Relaxed crystal structures

Cu(SCN)2 (P-1), relaxed in rev-vdW-DF2:
{"group": "P-1", "cell": {"a": 3.854, "b": 5.559, "c": 6.007, "alpha": 81.36, "beta": 84.28, "gamma": 69.58}, "sites": [["Cu", "1a", 0, 0, 0], ["C", "2i", 0.225, 0.5103, 0.7862], ["N", "2i", 0.1785, 0.7192, 0.8313], ["S", "2i", 0.3077, 0.2227, 0.7147]]}

La3CuS5 (P63/mcm), relaxed in rev-vdW-DF2:
{"group": "P6_3/mcm", "cell": {"a": 8.33, "c": 6.633}, "sites": [["La", "6g", 0.6123, 0, 0.25], ["Cu", "2a", 0, 0, 0.25], ["S", "6g", 0.2642, 0, 0.25], ["S", "4d", "1/3", "2/3", 0]]}

La3CuS5 (P63cm), relaxed in rev-vdW-DF2:
{"group": "P6_3cm", "cell": {"a": 8.227, "c": 6.947}, "sites": [["La", "6c", 0.3887, 0, 0], ["Cu", "2a", 0, 0, 0.1196], ["S", "4b", "1/3", "2/3", 0.2707], ["S", "6c", 0.2655, 0, 0.5863]]}

La3CuSiS7 (P63), relaxed in rev-vdW-DF2:
{"group": "P6_3", "cell": {"a": 10.285, "c": 5.811}, "sites": [["La", "6c", 0.1254, 0.3575, 0.25], ["Cu", "2a", 0, 0, 0.2711], ["Si", "2b", "1/3", "2/3", 0.6664], ["S", "6c", 0.2501, 0.1632, 0.2621], ["S", "6c", 0.5255, 0.1127, 0.0267], ["S", "2b", "1/3", "2/3", 0.0304]]}

La12Cu5AlSi3S28 (P3), relaxed in rev-vdW-DF2:
{"group": "P3", "cell": {"a": 10.205, "c": 11.911}, "sites": [["La", "3d", 0.1338, 0.3645, 0.125], ["La", "3d", 0.1327, 0.3624, 0.6231], ["La", "3d", 0.8702, 0.6387, 0.3694], ["La", "3d", 0.8697, 0.6399, 0.8726], ["Cu", "1a", 0, 0, 0.0611], ["Cu", "1a", 0, 0, 0.2514], ["Cu", "1a", 0, 0, 0.4442], ["Cu", "1a", 0, 0, 0.65], ["Cu", "1a", 0, 0, 0.8618], ["Al", "1b", "1/3", "2/3", 0.3345], ["Si", "1b", "1/3", "2/3", 0.832], ["Si", "1c", "2/3", "1/3", 0.0797], ["Si", "1c", "2/3", "1/3", 0.5802], ["S", "3d", 0.2473, 0.1566, 0.1315], ["S", "3d", 0.253, 0.1612, 0.6348], ["S", "3d", 0.7505, 0.841, 0.386], ["S", "3d", 0.7475, 0.8383, 0.8811], ["S", "3d", 0.5256, 0.1115, 0.0099], ["S", "3d", 0.5265, 0.1111, 0.5108], ["S", "3d", 0.48, 0.8995, 0.2582], ["S", "3d", 0.4733, 0.8902, 0.7649], ["S", "1b", "1/3", "2/3", 0.0109], ["S", "1b", "1/3", "2/3", 0.5208], ["S", "1c", "2/3", "1/3", 0.2583], ["S", "1c", "2/3", "1/3", 0.7591]]}

La12Cu5AlSi3S28 (P1), relaxed in rev-vdW-DF2:
{"group": "P1", "cell": {"a": 10.264, "b": 10.244, "c": 11.881, "alpha": 89.93, "beta": 90.16, "gamma": 120.25}, "sites": [["La", "1a", 0.1338, 0.3645, 0.125], ["La", "1a", 0.6427, 0.7728, 0.1247], ["La", "1a", 0.2476, 0.8606, 0.1005], ["La", "1a", 0.1371, 0.365, 0.6176], ["La", "1a", 0.6437, 0.7744, 0.618], ["La", "1a", 0.2357, 0.8716, 0.6271], ["La", "1a", 0.8737, 0.6405, 0.3687], ["La", "1a", 0.3655, 0.2354, 0.3681], ["La", "1a", 0.7707, 0.1318, 0.3657], ["La", "1a", 0.8724, 0.6432, 0.8657], ["La", "1a", 0.3652, 0.2362, 0.8674], ["La", "1a", 0.7775, 0.1338, 0.8701], ["Cu", "1a", 0.9907, 1.0126, 0.0795], ["Cu", "1a", 0.0817, -0.0451, 0.2415], ["Cu", "1a", 0.9958, 1.0071, 0.4186], ["Cu", "1a", 0.0051, 0.0032, 0.6404], ["Cu", "1a", 0.0062, 0.0039, 0.8687], ["Al", "1a", 0.3366, 0.6718, 0.3304], ["Si", "1a", 0.3404, 0.6655, 0.8262], ["Si", "1a", 0.6739, 0.3399, 0.0759], ["Si", "1a", 0.6717, 0.3359, 0.5767], ["S", "1a", 0.2514, 0.1553, 0.1281], ["S", "1a", 0.8354, 0.0975, 0.123], ["S", "1a", 0.9179, 0.7575, 0.1268], ["S", "1a", 0.2576, 0.166, 0.6312], ["S", "1a", 0.8446, 0.0942, 0.63], ["S", "1a", 0.9125, 0.75, 0.631], ["S", "1a", 0.7503, 0.841, 0.38], ["S", "1a", 0.1627, 0.9124, 0.3991], ["S", "1a", 0.0945, 0.2562, 0.3802], ["S", "1a", 0.7546, 0.8421, 0.8789], ["S", "1a", 0.1674, 0.9131, 0.8723], ["S", "1a", 0.0972, 0.2558, 0.8799], ["S", "1a", 0.5323, 0.1201, 0.0022], ["S", "1a", 0.8949, 0.4221, 0.0056], ["S", "1a", 0.5925, 0.4798, 0.0071], ["S", "1a", 0.5306, 0.114, 0.5079], ["S", "1a", 0.8929, 0.4175, 0.5074], ["S", "1a", 0.5907, 0.4764, 0.5074], ["S", "1a", 0.4821, 0.9036, 0.2516], ["S", "1a", 0.1069, 0.5895, 0.251], ["S", "1a", 0.4215, 0.5236, 0.256], ["S", "1a", 0.4805, 0.8909, 0.7638], ["S", "1a", 0.1162, 0.584, 0.7628], ["S", "1a", 0.4229, 0.5279, 0.7569], ["S", "1a", 0.3438, 0.6583, 0.0053], ["S", "1a", 0.3375, 0.6729, 0.5173], ["S", "1a", 0.6705, 0.3366, 0.2548], ["S", "1a", 0.6714, 0.3355, 0.7557]]}

La12Cu5AlSi3Se9S19 (P1), relaxed in rev-vdW-DF2:
{"group": "P1", "cell": {"a": 10.42, "b": 10.418, "c": 11.988, "alpha": 89.98, "beta": 90.02, "gamma": 120.28}, "sites": [["La", "1a", 0.1338, 0.3635, 0.125], ["La", "1a", 0.645, 0.7685, 0.1245], ["La", "1a", 0.2496, 0.8676, 0.1161], ["La", "1a", 0.1369, 0.371, 0.6204], ["La", "1a", 0.6385, 0.7613, 0.6201], ["La", "1a", 0.2489, 0.8726, 0.6253], ["La", "1a", 0.8805, 0.6325, 0.3639], ["La", "1a", 0.374, 0.2434, 0.364], ["La", "1a", 0.7655, 0.1268, 0.3636], ["La", "1a", 0.8802, 0.6355, 0.8713], ["La", "1a", 0.3737, 0.2427, 0.8727], ["La", "1a", 0.7679, 0.128, 0.8752], ["Cu", "1a", 0.9932, 0.0155, 0.0686], ["Cu", "1a", 0.059, 0.9585, 0.2399], ["Cu", "1a", 1.0045, 0.0056, 0.4251], ["Cu", "1a", 0.0073, 0.0014, 0.6399], ["Cu", "1a", 0.0088, 0.0013, 0.8621], ["Al", "1a", 0.3398, 0.6671, 0.3296], ["Si", "1a", 0.3414, 0.6663, 0.8304], ["Si", "1a", 0.6752, 0.3369, 0.0769], ["Si", "1a", 0.6745, 0.3348, 0.5761], ["S", "1a", 0.2484, 0.1559, 0.1273], ["S", "1a", 0.8351, 0.0916, 0.1216], ["S", "1a", 0.9207, 0.7561, 0.1253], ["Se", "1a", 0.2682, 0.1732, 0.6276], ["Se", "1a", 0.8365, 0.0905, 0.6278], ["Se", "1a", 0.9185, 0.7409, 0.6272], ["Se", "1a", 0.7503, 0.8322, 0.3771], ["Se", "1a", 0.1826, 0.9112, 0.3849], ["Se", "1a", 0.0962, 0.2613, 0.3781], ["Se", "1a", 0.749, 0.8304, 0.8766], ["Se", "1a", 0.1798, 0.9134, 0.8749], ["Se", "1a", 0.0963, 0.2606, 0.8777], ["S", "1a", 0.5306, 0.1205, 0.0065], ["S", "1a", 0.8924, 0.4133, 0.0078], ["S", "1a", 0.6001, 0.4786, 0.009], ["S", "1a", 0.5337, 0.1178, 0.5053], ["S", "1a", 0.8915, 0.4116, 0.5054], ["S", "1a", 0.5983, 0.475, 0.5049], ["S", "1a", 0.4872, 0.8956, 0.2518], ["S", "1a", 0.1125, 0.5874, 0.2508], ["S", "1a", 0.4216, 0.5216, 0.2522], ["S", "1a", 0.4831, 0.8854, 0.7631], ["S", "1a", 0.1226, 0.589, 0.7628], ["S", "1a", 0.4185, 0.5266, 0.7606], ["S", "1a", 0.3425, 0.6635, 0.008], ["S", "1a", 0.3407, 0.6696, 0.5159], ["S", "1a", 0.6733, 0.3341, 0.2543], ["S", "1a", 0.674, 0.3347, 0.7549]]}

La12Cu5AlSi3Se12S16 (P1), relaxed in rev-vdW-DF2:
{"group": "P1", "cell": {"a": 10.465, "b": 10.458, "c": 12.042, "alpha": 89.97, "beta": 90.04, "gamma": 120.24}, "sites": [["La", "1a", 0.1338, 0.3635, 0.125], ["La", "1a", 0.6373, 0.7542, 0.1247], ["La", "1a", 0.2565, 0.8614, 0.116], ["La", "1a", 0.1365, 0.3639, 0.6211], ["La", "1a", 0.6389, 0.7541, 0.6208], ["La", "1a", 0.249, 0.8663, 0.6261], ["La", "1a", 0.8815, 0.6256, 0.3687], ["La", "1a", 0.3748, 0.2383, 0.369], ["La", "1a", 0.7643, 0.119, 0.3691], ["La", "1a", 0.8805, 0.6285, 0.8689], ["La", "1a", 0.374, 0.2362, 0.8702], ["La", "1a", 0.7679, 0.1213, 0.8718], ["Cu", "1a", 0.9939, 0.0043, 0.0678], ["Cu", "1a", 0.0632, 0.9542, 0.2401], ["Cu", "1a", 1.0033, -0.0011, 0.4236], ["Cu", "1a", 0.0076, -0.0053, 0.639], ["Cu", "1a", 0.0088, -0.0054, 0.8618], ["Al", "1a", 0.3397, 0.6607, 0.3321], ["Si", "1a", 0.3415, 0.6595, 0.8291], ["Si", "1a", 0.6752, 0.3295, 0.0767], ["Si", "1a", 0.6746, 0.3281, 0.5775], ["Se", "1a", 0.2612, 0.159, 0.1254], ["Se", "1a", 0.8299, 0.0858, 0.1232], ["Se", "1a", 0.9184, 0.738, 0.1238], ["Se", "1a", 0.2672, 0.1664, 0.6276], ["Se", "1a", 0.8367, 0.0826, 0.6274], ["Se", "1a", 0.9197, 0.7354, 0.6272], ["Se", "1a", 0.7499, 0.824, 0.3782], ["Se", "1a", 0.1826, 0.9062, 0.3865], ["Se", "1a", 0.0954, 0.2545, 0.3791], ["Se", "1a", 0.7494, 0.8236, 0.8762], ["Se", "1a", 0.1799, 0.9071, 0.8746], ["Se", "1a", 0.0957, 0.2535, 0.8771], ["S", "1a", 0.5325, 0.1146, 0.004], ["S", "1a", 0.8911, 0.4061, 0.0058], ["S", "1a", 0.6, 0.4702, 0.007], ["S", "1a", 0.5331, 0.1119, 0.5077], ["S", "1a", 0.8906, 0.4034, 0.5076], ["S", "1a", 0.5999, 0.469, 0.5071], ["S", "1a", 0.4877, 0.8874, 0.2543], ["S", "1a", 0.1145, 0.5835, 0.253], ["S", "1a", 0.4191, 0.5143, 0.2547], ["S", "1a", 0.4828, 0.8778, 0.7627], ["S", "1a", 0.1237, 0.583, 0.7625], ["S", "1a", 0.4181, 0.52, 0.7602], ["S", "1a", 0.3425, 0.6565, 0.0065], ["S", "1a", 0.3406, 0.6628, 0.5175], ["S", "1a", 0.6735, 0.3273, 0.2542], ["S", "1a", 0.6741, 0.3281, 0.7551]]}

La12Cu5AlSi3Te3S25 (P1), relaxed in rev-vdW-DF2:
{"group": "P1", "cell": {"a": 10.361, "b": 10.396, "c": 12.071, "alpha": 90.92, "beta": 89.73, "gamma": 119.82}, "sites": [["La", "1a", 0.1338, 0.3635, 0.119], ["La", "1a", 0.644, 0.7647, 0.116], ["La", "1a", 0.2425, 0.874, 0.1173], ["La", "1a", 0.1357, 0.3521, 0.6415], ["La", "1a", 0.6439, 0.7627, 0.6411], ["La", "1a", 0.2431, 0.8686, 0.6417], ["La", "1a", 0.8841, 0.605, 0.3955], ["La", "1a", 0.3897, 0.2581, 0.3614], ["La", "1a", 0.7496, 0.12, 0.364], ["La", "1a", 0.8816, 0.6384, 0.8716], ["La", "1a", 0.3625, 0.2278, 0.88], ["La", "1a", 0.7751, 0.1207, 0.8789], ["Cu", "1a", 1.0114, 0.0141, 0.0988], ["Cu", "1a", -0.033, 0.876, 0.268], ["Cu", "1a", 0.0032, 0.0104, 0.4394], ["Cu", "1a", 0.0068, -0.0088, 0.6524], ["Cu", "1a", 0.0069, -0.004, 0.8802], ["Al", "1a", 0.3372, 0.6662, 0.3357], ["Si", "1a", 0.3398, 0.6626, 0.8381], ["Si", "1a", 0.6772, 0.3358, 0.0764], ["Si", "1a", 0.6636, 0.3188, 0.5915], ["S", "1a", 0.2589, 0.1649, 0.1251], ["S", "1a", 0.841, 0.087, 0.1256], ["S", "1a", 0.9231, 0.7562, 0.1084], ["S", "1a", 0.2553, 0.1557, 0.6468], ["S", "1a", 0.8446, 0.0777, 0.6449], ["S", "1a", 0.9213, 0.742, 0.6379], ["Te", "1a", 0.7316, 0.809, 0.3841], ["Te", "1a", 0.1885, 0.9147, 0.3856], ["Te", "1a", 0.0977, 0.2734, 0.3832], ["S", "1a", 0.7579, 0.8329, 0.8802], ["S", "1a", 0.1704, 0.9101, 0.8811], ["S", "1a", 0.0923, 0.2449, 0.8851], ["S", "1a", 0.5351, 0.116, 0.0116], ["S", "1a", 0.8937, 0.4118, 0.0072], ["S", "1a", 0.5982, 0.4737, 0.0091], ["S", "1a", 0.524, 0.1075, 0.5134], ["S", "1a", 0.8821, 0.3854, 0.5268], ["S", "1a", 0.5958, 0.4664, 0.523], ["S", "1a", 0.4826, 0.8902, 0.2511], ["S", "1a", 0.1098, 0.5862, 0.2531], ["S", "1a", 0.4205, 0.5231, 0.249], ["S", "1a", 0.4811, 0.882, 0.775], ["S", "1a", 0.1209, 0.5834, 0.7705], ["S", "1a", 0.4194, 0.5213, 0.7724], ["S", "1a", 0.3391, 0.665, 0.0134], ["S", "1a", 0.3409, 0.6664, 0.5231], ["S", "1a", 0.6803, 0.339, 0.2553], ["S", "1a", 0.6667, 0.3223, 0.7668]]}

La12Cu5Si3BSe12S16 (P1), relaxed in rev-vdW-DF2:
{"group": "P1", "cell": {"a": 10.452, "b": 10.45, "c": 11.943, "alpha": 89.92, "beta": 90.04, "gamma": 120.3}, "sites": [["La", "1a", 0.1338, 0.3665, 0.127], ["La", "1a", 0.6371, 0.7492, 0.1264], ["La", "1a", 0.2627, 0.8632, 0.1195], ["La", "1a", 0.1381, 0.3653, 0.6147], ["La", "1a", 0.639, 0.7517, 0.6145], ["La", "1a", 0.2527, 0.8662, 0.6194], ["La", "1a", 0.8924, 0.6273, 0.3674], ["La", "1a", 0.3752, 0.2455, 0.368], ["La", "1a", 0.7594, 0.1103, 0.3692], ["La", "1a", 0.8843, 0.6296, 0.8675], ["La", "1a", 0.3747, 0.236, 0.8689], ["La", "1a", 0.7689, 0.1192, 0.8706], ["Cu", "1a", 0.9951, 0.0103, 0.0621], ["Cu", "1a", 0.063, 0.9568, 0.2344], ["Cu", "1a", 0.0066, 0.9981, 0.4206], ["Cu", "1a", 0.0096, 0.9948, 0.6361], ["Cu", "1a", 0.0114, 0.9933, 0.8578], ["B", "1a", 0.3423, 0.6611, 0.3285], ["Si", "1a", 0.343, 0.6592, 0.8255], ["Si", "1a", 0.6771, 0.3293, 0.0768], ["Si", "1a", 0.6766, 0.3281, 0.5767], ["Se", "1a", 0.2642, 0.1648, 0.1239], ["Se", "1a", 0.8248, 0.0814, 0.1234], ["Se", "1a", 0.924, 0.7365, 0.1221], ["Se", "1a", 0.2688, 0.1673, 0.6245], ["Se", "1a", 0.8373, 0.0809, 0.625], ["Se", "1a", 0.9232, 0.7359, 0.624], ["Se", "1a", 0.7551, 0.8203, 0.3746], ["Se", "1a", 0.1898, 0.913, 0.3806], ["Se", "1a", 0.0908, 0.2515, 0.3756], ["Se", "1a", 0.7511, 0.8221, 0.8744], ["Se", "1a", 0.1841, 0.9075, 0.8727], ["Se", "1a", 0.0961, 0.2525, 0.8759], ["S", "1a", 0.5339, 0.1139, 0.0042], ["S", "1a", 0.894, 0.4065, 0.0063], ["S", "1a", 0.6012, 0.4698, 0.0074], ["S", "1a", 0.5329, 0.1129, 0.506], ["S", "1a", 0.8917, 0.4004, 0.5057], ["S", "1a", 0.6052, 0.471, 0.5051], ["S", "1a", 0.4767, 0.8599, 0.2651], ["S", "1a", 0.1436, 0.5959, 0.2644], ["S", "1a", 0.4078, 0.5284, 0.2654], ["S", "1a", 0.4851, 0.8763, 0.7564], ["S", "1a", 0.1262, 0.5837, 0.7565], ["S", "1a", 0.418, 0.5192, 0.7548], ["S", "1a", 0.3441, 0.6569, 0.0044], ["S", "1a", 0.3425, 0.6619, 0.4918], ["S", "1a", 0.6755, 0.3269, 0.2551], ["S", "1a", 0.6761, 0.3279, 0.7554]]}
